Relaxed crystal structures

AlMo4Se8 (F-43m), relaxed in r2SCAN:
{"group": "F-43m", "cell": {"a": 10.252}, "sites": [["Al", "4a", 0, 0, 0], ["Mo", "16e", 0.4007, 0.4007, 0.4007], ["Se", "16e", 0.1353, 0.1353, 0.1353], ["Se", "16e", 0.6351, 0.6351, 0.6351]]}

CdMnAl4Se8 (P-4), relaxed in r2SCAN:
{"group": "P-4", "cell": {"a": 5.767, "c": 10.783}, "sites": [["Cd", "1a", 0, 0, 0], ["Mn", "1d", 0.5, 0.5, 0.5], ["Al", "1b", 0, 0, 0.5], ["Al", "1c", 0.5, 0.5, 0], ["Al", "2g", 0, 0.5, 0.2519], ["Se", "4h", 0.238, 0.2379, 0.631], ["Se", "4h", 0.2666, 0.7296, 0.8623]]}

EuAl2Se4 (Cccm), relaxed in r2SCAN:
{"group": "Cccm", "cell": {"a": 6.227, "b": 10.907, "c": 10.936}, "sites": [["Eu", "4a", 0, 0, 0.25], ["Al", "8l", 0.0011, 0.2595, 0], ["Se", "8k", 0.25, 0.25, 0.1673], ["Se", "8l", 0.2351, 0.9168, 0]]}

ZnMnAl4Se8 (P-4), relaxed in r2SCAN:
{"group": "P-4", "cell": {"a": 5.636, "c": 10.868}, "sites": [["Zn", "1a", 0, 0, 0], ["Mn", "1d", 0.5, 0.5, 0.5], ["Al", "1b", 0, 0, 0.5], ["Al", "1c", 0.5, 0.5, 0], ["Al", "2g", 0, 0.5, 0.2479], ["Se", "4h", 0.2358, 0.2435, 0.6337], ["Se", "4h", 0.2512, 0.7395, 0.8699]]}

HgMnAl4Se8 (P-4), relaxed in r2SCAN:
{"group": "P-4", "cell": {"a": 5.764, "c": 10.798}, "sites": [["Hg", "1a", 0, 0, 0], ["Mn", "1d", 0.5, 0.5, 0.5], ["Al", "1b", 0, 0, 0.5], ["Al", "1c", 0.5, 0.5, 0], ["Al", "2g", 0, 0.5, 0.2518], ["Se", "4h", 0.2381, 0.2378, 0.631], ["Se", "4h", 0.2667, 0.7268, 0.8609]]}

La12Mn3Al4Se28 (P1), relaxed in r2SCAN:
{"group": "P1", "cell": {"a": 10.588, "b": 12.381, "c": 12.426, "alpha": 62.07, "beta": 64.58, "gamma": 64.64}, "sites": [["La", "1a", 0, 0, 0], ["La", "1a", -0.0128, 0.5035, 0.4977], ["La", "1a", 0.0745, 0.6933, 0.7044], ["La", "1a", 0.0854, 0.2016, 0.1922], ["La", "1a", 0.364, 0.1878, 0.6762], ["La", "1a", 0.3699, 0.6699, 0.1785], ["La", "1a", 0.4507, 0.3662, 0.891], ["La", "1a", 0.4568, 0.8856, 0.36], ["La", "1a", 0.5953, 0.2454, 0.2392], ["La", "1a", 0.6013, 0.7363, 0.744], ["La", "1a", 0.847, 0.1427, 0.6274], ["La", "1a", 0.857, 0.6273, 0.141], ["Mn", "1a", 0.2233, 0.2166, 0.4056], ["Mn", "1a", 0.225, 0.6884, 0.9388], ["Mn", "1a", 0.2228, 0.9631, 0.6692], ["Al", "1a", 0.5611, 0.9336, 0.0157], ["Al", "1a", 0.5567, 0.4421, 0.5245], ["Al", "1a", 0.8899, 0.355, 0.94], ["Al", "1a", 0.8938, 0.8557, 0.4352], ["Se", "1a", -0.0036, 0.8906, 0.8237], ["Se", "1a", 0.0782, 0.7138, 0.1579], ["Se", "1a", 0.076, 0.191, 0.6722], ["Se", "1a", 0.1298, 0.2121, 0.9343], ["Se", "1a", 0.1295, 0.7066, 0.438], ["Se", "1a", 0.1269, 0.5157, 0.9643], ["Se", "1a", 0.1333, 0.0282, 0.4566], ["Se", "1a", 0.306, 0.3915, 0.3842], ["Se", "1a", 0.3248, 0.9116, 0.8553], ["Se", "1a", 0.3217, 0.9339, 0.1605], ["Se", "1a", 0.3225, 0.4447, 0.6732], ["Se", "1a", 0.3558, 0.7416, 0.6621], ["Se", "1a", 0.3809, 0.1974, 0.1771], ["Se", "1a", 0.4452, 0.048, 0.492], ["Se", "1a", 0.4706, 0.5399, 0.9866], ["Se", "1a", 0.5593, 0.1208, 0.8348], ["Se", "1a", 0.5574, 0.6227, 0.3377], ["Se", "1a", 0.6405, 0.2533, 0.4746], ["Se", "1a", 0.657, 0.7406, 0.9742], ["Se", "1a", 0.6991, 0.4152, 0.6455], ["Se", "1a", 0.7135, 0.9056, 0.1287], ["Se", "1a", 0.7443, 0.2355, 0.9697], ["Se", "1a", 0.7391, 0.744, 0.4635], ["Se", "1a", 0.8011, 0.4015, 0.1302], ["Se", "1a", 0.8031, 0.9025, 0.6253], ["Se", "1a", 0.8897, 0.0428, 0.2543], ["Se", "1a", 0.8928, 0.5339, 0.7516], ["Se", "1a", 0.9831, 0.3639, 0.3551]]}

MnInAlSe4 (I-4), relaxed in r2SCAN:
{"group": "I-4", "cell": {"a": 5.874, "c": 10.975}, "sites": [["Mn", "2a", 0, 0, 0], ["In", "2b", 0, 0, 0.5], ["Al", "2c", 0, 0.5, 0.25], ["Se", "8g", 0.2443, 0.2472, 0.1387]]}

MnInAlSe4 (I-4), relaxed in HSEsol:
{"group": "I-4", "cell": {"a": 5.82, "c": 10.865}, "sites": [["Mn", "2a", 0, 0, 0], ["In", "2b", 0, 0, 0.5], ["Al", "2c", 0, 0.5, 0.25], ["Se", "8g", 0.2484, 0.246, 0.1401]]}
